Relaxed structures: F-43m GaP(110) on P42/mnm NiF2(110)

3 cells of GaP(110) on 3 of NiF2(110), with [1-1-2] along [1-10]; the film is strained by −1.9% and −2.5% in the plane and +1.4% along its normal. The learned potential PET-MAD placed the film on the substrate, for up to three pairs of terminations. DFT then relaxed up to 6 Å on each side of the interface, with the rest of the substrate held and the rest of the film rigid, and the same atoms of each slab alone.

The interface (72 F, 30 Ga, 36 Ni and 30 P atoms), relaxed in r2SCAN+rVV10:
168
Lattice="0 6.5315 0 -9.1733 0 0 0 0 51.84" pbc="T T F"
F -6.116 0.001 6.588
F -3.058 0.001 6.588
F -0.001 0.001 6.588
Ni -7.645 -0.001 7.727
Ni -4.587 -0.001 7.727
Ni -1.529 -0.001 7.727
F -7.645 2.036 7.773
F -4.587 2.036 7.773
F -1.53 2.036 7.773
F -7.645 4.495 7.769
F -4.587 4.495 7.769
F -1.529 4.495 7.769
Ni -6.116 3.266 7.979
Ni -3.058 3.266 7.979
Ni 0 3.266 7.979
F -6.115 6.53 9.13
F -3.057 6.53 9.13
F 0.001 6.53 9.13
F -6.116 3.268 9.885
F -3.058 3.268 9.885
F 0 3.268 9.885
F -7.643 1.293 11.13
F -4.586 1.293 11.13
F -1.528 1.293 11.13
F -7.643 5.236 11.137
F -4.586 5.236 11.137
F -1.528 5.236 11.137
Ni -6.115 6.53 11.1
Ni -3.057 6.53 11.1
Ni 0.001 6.53 11.1
Ni -7.644 3.265 11.175
Ni -4.587 3.265 11.175
Ni -1.529 3.265 11.175
F -6.115 3.266 12.42
F -3.058 3.266 12.42
F 0 3.266 12.42
F -6.115 0 13.109
F -3.058 0 13.109
F 0 0 13.109
Ni -7.644 0 14.397
Ni -4.587 0 14.397
Ni -1.529 0 14.397
F -7.644 1.977 14.397
F -4.587 1.977 14.397
F -1.529 1.977 14.397
Ni -6.115 3.266 14.397
Ni -3.058 3.266 14.397
Ni 0 3.266 14.397
F -7.644 4.554 14.397
F -4.587 4.554 14.397
F -1.529 4.554 14.397
F -6.115 0 15.685
F -3.058 0 15.685
F 0 0 15.685
F -6.115 3.266 16.374
F -3.058 3.266 16.374
F 0 3.266 16.374
Ni -6.115 0 17.663
Ni -3.058 0 17.663
Ni 0 0 17.663
F -7.644 1.288 17.663
F -4.587 1.288 17.663
F -1.529 1.288 17.663
Ni -7.644 3.266 17.663
Ni -4.587 3.266 17.663
Ni -1.529 3.266 17.663
F -7.644 5.243 17.663
F -4.587 5.243 17.663
F -1.529 5.243 17.663
F -6.115 3.266 18.951
F -3.058 3.266 18.951
F 0 3.266 18.951
F -6.115 0 19.64
F -3.058 0 19.64
F 0 0 19.64
Ni -1.529 0.003 20.912
F -7.638 1.979 20.938
F -4.598 1.982 20.93
F -1.524 1.979 20.925
Ni -9.17 3.271 20.925
Ni -3.063 3.262 20.928
F -7.636 4.557 20.943
F -4.585 4.56 20.944
F -1.537 4.555 20.929
Ni -7.617 0.003 20.955
Ni -4.612 0.007 20.96
Ni -6.112 3.272 20.964
F -9.166 0.031 22.212
F -3.056 0.027 22.214
F -6.12 0.017 22.303
F -3.09 3.239 22.892
F -9.159 3.27 22.887
F -6.108 3.274 22.983
F -1.567 5.303 24.094
Ni -9.152 0.011 24.155
Ni -3.059 0.009 24.162
F -1.479 1.248 24.221
F -4.579 1.255 24.208
Ni -7.657 3.343 24.231
Ni -1.555 3.274 24.179
F -7.676 1.326 24.335
Ni -4.57 3.242 24.282
F -4.553 5.247 24.302
F -7.598 5.34 24.27
Ni -6.083 0.035 24.47
F -0.044 3.774 25.309
F -3.031 2.88 25.391
F -6.162 3.305 25.647
P -5.73 0.37 27.051
P -2.732 4.847 27.191
P -8.925 2.27 27.356
Ga -6.632 2.463 27.463
Ga -0.556 4.381 27.741
Ga -3.528 0.348 27.782
P -5.718 3.692 29.25
Ga -3.406 3.852 29.245
Ga -6.445 5.898 29.154
P -8.754 5.789 29.338
Ga -0.31 1.457 29.411
P -2.638 1.655 29.422
P -5.739 0.416 31.198
Ga -3.429 0.487 31.303
P -8.749 2.59 31.31
Ga -6.431 2.645 31.253
P -2.663 4.823 31.264
Ga -0.336 4.778 31.308
P -2.651 1.536 33.222
Ga -0.337 1.556 33.223
P -5.709 3.713 33.222
Ga -3.395 3.733 33.223
P -8.767 5.89 33.222
Ga -6.452 5.911 33.223
P -5.709 0.447 35.17
Ga -3.395 0.468 35.171
P -8.767 2.624 35.17
Ga -6.452 2.645 35.171
P -2.651 4.801 35.17
Ga -0.337 4.822 35.171
P -2.651 1.536 37.118
Ga -0.337 1.556 37.118
P -5.709 3.713 37.118
Ga -3.395 3.733 37.118
P -8.767 5.89 37.118
Ga -6.452 5.911 37.118
P -5.709 0.447 39.066
Ga -3.395 0.468 39.066
P -8.767 2.624 39.066
Ga -6.452 2.645 39.066
P -2.651 4.801 39.066
Ga -0.337 4.822 39.066
P -2.665 1.514 41.03
Ga -0.347 1.539 40.983
P -5.723 3.691 41.03
Ga -3.404 3.717 40.983
P -8.781 5.868 41.03
Ga -6.462 5.894 40.983
P -5.71 0.442 42.928
P -8.768 2.619 42.928
P -2.652 4.796 42.928
Ga -3.391 0.468 43.038
Ga -6.449 2.645 43.038
Ga -0.334 4.822 43.038
Ga -0.558 1.241 44.51
Ga -3.616 3.418 44.51
Ga -6.674 5.595 44.51
P -2.755 1.39 45.132
P -5.812 3.567 45.132
P -8.87 5.744 45.132

The strained slab of F-43m GaP(110) alone (30 Ga and 30 P atoms), relaxed in r2SCAN+rVV10:
60
Lattice="0 6.5315 0 -9.1733 0 0 0 0 32" pbc="T T F"
P -5.801 0.335 7.013
P -8.859 2.512 7.014
P -2.744 4.69 7.015
Ga -3.604 0.186 7.633
Ga -6.663 2.363 7.634
Ga -0.549 4.54 7.634
Ga -0.322 1.59 9.107
Ga -3.381 3.768 9.107
Ga -6.437 5.946 9.107
P -2.641 1.565 9.213
P -5.699 3.742 9.213
P -8.755 5.919 9.212
P -5.71 0.462 11.114
P -8.767 2.639 11.114
P -2.652 4.816 11.113
Ga -3.391 0.488 11.159
Ga -6.448 2.666 11.159
Ga -0.332 4.843 11.159
P -2.638 1.572 13.077
Ga -0.324 1.592 13.078
P -5.696 3.749 13.077
Ga -3.382 3.769 13.078
P -8.754 5.926 13.077
Ga -6.439 5.947 13.078
P -5.696 0.483 15.025
Ga -3.382 0.504 15.025
P -8.754 2.66 15.025
Ga -6.439 2.681 15.025
P -2.638 4.837 15.025
Ga -0.324 4.858 15.025
P -2.638 1.572 16.973
Ga -0.324 1.592 16.973
P -5.696 3.749 16.973
Ga -3.382 3.769 16.973
P -8.754 5.926 16.973
Ga -6.439 5.947 16.973
P -5.696 0.483 18.921
Ga -3.382 0.504 18.921
P -8.754 2.66 18.921
Ga -6.439 2.681 18.921
P -2.638 4.837 18.921
Ga -0.324 4.858 18.921
Ga -0.334 1.575 20.838
Ga -3.391 3.752 20.838
Ga -6.449 5.93 20.838
P -2.652 1.55 20.884
P -5.71 3.727 20.884
P -8.768 5.904 20.884
P -5.697 0.478 22.783
P -8.755 2.655 22.783
P -2.639 4.832 22.783
Ga -3.378 0.504 22.893
Ga -6.436 2.681 22.893
Ga -0.321 4.858 22.893
Ga -0.545 1.277 24.365
Ga -3.603 3.454 24.365
Ga -6.661 5.631 24.365
P -2.742 1.426 24.987
P -5.799 3.603 24.987
P -8.857 5.78 24.987
